Relaxed surfaces of MgNi2O4 (Pmma)

Miller indices refer to the conventional cell with roughly a = 8.2 Å, b = 2.9 Å, c = 5.9 Å. A slab's termination, or an adsorbate's site, needn't be the most stable one. Unless it was free, the lattice is the bulk crystal's, which may come from another functional.

A (012) slab (16 Mg, 32 Ni and 64 O atoms), relaxed in r2SCAN+U with the first 28 atoms held:
112
Lattice="8.2285 0 0 0 16.4621 0 0 0 20.8469" pbc="T T F"
O 1.998 0.66 5.806
O 2.067 8.978 5.837
O 6.313 13.18 5.802
O 6.161 4.868 5.892
Mg 0.061 1.095 6.082
Mg 3.971 1.071 6.08
O 4.302 3.116 6.09
O 8.011 3.121 6.098
Ni 4.181 5.177 6.109
Ni 8.169 5.17 6.112
O 0.219 7.2 6.083
O 3.918 7.221 6.104
Mg 0.104 9.31 6.092
Mg 4.03 9.342 6.085
O 4.355 11.408 6.084
Ni 6.21 11.368 6.132
O 8.08 11.452 6.119
Ni 4.325 13.436 6.14
Ni 8.171 13.371 6.126
O 0.147 15.306 6.096
O 3.857 15.391 6.093
O 6.151 1.195 6.209
Ni 6.154 3.105 6.179
O 2.068 5.325 6.239
Ni 2.068 7.22 6.184
O 6.174 9.473 6.248
Ni 2.009 15.376 6.172
O 1.916 13.491 6.252
O 6.166 2.901 8.032
O 2.066 7.045 7.987
O 2.022 15.268 7.975
Ni 6.155 1.04 8.11
O 8.027 1.048 8.115
O 4.283 1.061 8.118
Ni 0.001 3.126 8.142
Ni 4.109 3.121 8.133
O 0.199 5.179 8.129
Ni 2.066 5.171 8.135
O 3.935 5.181 8.137
Mg 4.169 7.229 8.107
Mg 8.187 7.242 8.094
O 8.035 9.316 8.113
O 6.178 11.173 8.14
Ni 4.15 11.38 8.119
Ni 2.032 13.382 8.146
O 3.911 13.416 8.129
Mg 4.102 15.484 8.127
Mg 8.172 15.461 8.135
O 4.296 9.319 8.235
Ni 6.179 9.327 8.151
Ni 8.196 11.363 8.168
O 0.169 13.409 8.172
O 2.059 3.306 8.318
O 6.173 7.44 8.294
O 2.053 11.54 8.304
O 6.146 15.627 8.295
O 6.162 0.923 9.997
O 2.077 5.064 10.012
O 6.185 9.204 10.033
O 2.07 13.283 10.017
O 8.065 7.303 10.148
O 2.045 9.542 10.145
Ni 4.12 1.117 10.195
Ni 8.209 1.12 10.193
O 0.192 3.182 10.207
Ni 2.064 3.198 10.21
O 3.936 3.158 10.197
Mg 4.19 5.188 10.186
Mg 8.21 5.231 10.19
O 6.19 5.484 10.191
Ni 6.204 7.327 10.174
O 4.309 7.366 10.186
Ni 0.014 9.341 10.162
Ni 4.085 9.323 10.163
O 3.923 11.307 10.189
O 0.19 11.395 10.211
Ni 2.051 11.376 10.188
Mg 4.089 13.446 10.197
Mg 0.037 13.452 10.239
O 4.286 15.511 10.174
Ni 6.158 15.521 10.182
O 8.031 15.516 10.182
O 2.051 1.324 10.316
O 6.167 13.647 10.33
O 3.887 9.278 12.042
Ni 2.059 1.133 12.123
O 2.063 3.034 12.1
O 6.32 7.235 12.052
Ni 2.007 9.309 12.141
O 2.034 11.21 12.082
Ni 6.156 13.479 12.141
O 6.155 15.373 12.067
O 0.214 1.116 12.215
O 3.903 1.117 12.217
O 4.326 5.286 12.221
Ni 6.207 5.32 12.219
O 8.091 5.398 12.241
Ni 3.872 7.187 12.158
Ni 0.043 7.308 12.192
O 0.159 9.252 12.218
Mg 4.187 11.392 12.227
Mg 8.11 11.377 12.24
O 4.302 13.479 12.205
O 8.007 13.493 12.243
Ni 0.077 15.526 12.213
Ni 4.014 15.519 12.202
Mg 4.283 3.18 12.26
Mg 8.129 3.16 12.262
O 2.052 15.834 12.419
O 1.926 7.514 12.474
O 6.15 11.725 12.516
O 6.221 3.528 12.569
